Relaxed structures from a DFT study of the aqueous cleavage of the Si-Si bond of Si(SiH3)2(OH)-SiH3 (a cluster model of silicon) by water; no further explicit waters

They can include metastable forms and fragments. Learned potentials proposed many of the starting structures.

The reactants' complex (12 H, 2 O and 4 Si atoms, singlet), relaxed in B3LYP-D4 in a continuum of water:
18
pbc="F F F"
O -1.546 -0.055 0.844
Si 0.043 -0.318 0.4
Si 0.979 -1.775 1.984
Si 1.26 1.7 0.365
Si 0.177 -1.29 -1.743
O -2.758 1.685 -0.854
H -2.045 0.572 0.261
H 0.25 -3.071 2.02
H 2.397 -2.04 1.619
H 0.945 -1.18 3.347
H 0.669 2.655 -0.612
H 2.67 1.438 -0.031
H 1.26 2.352 1.703
H -0.462 -0.412 -2.761
H 1.602 -1.486 -2.124
H -0.505 -2.612 -1.781
H -2.242 2.507 -0.88
H -2.695 1.333 -1.757

The products' complex (12 H, 2 O and 4 Si atoms, singlet), relaxed in B3LYP-D4 in a continuum of water:
18
pbc="F F F"
O -1.366 -0.003 0.318
Si 0.009 0.916 0.15
Si -0.513 3.207 0.016
Si 1.08 0.045 -1.759
Si -0.337 -3.163 0.726
O 0.986 0.805 1.494
H -1.987 0.211 1.031
H -1.36 3.464 -1.18
H 0.724 4.023 -0.099
H -1.262 3.644 1.226
H 2.065 1.039 -2.266
H 1.808 -1.211 -1.437
H 0.095 -0.232 -2.836
H -0.576 -2.863 -0.705
H -1.591 -2.998 1.5
H 0.71 -2.262 1.263
H 0.129 -4.568 0.855
H 1.388 -0.053 1.702
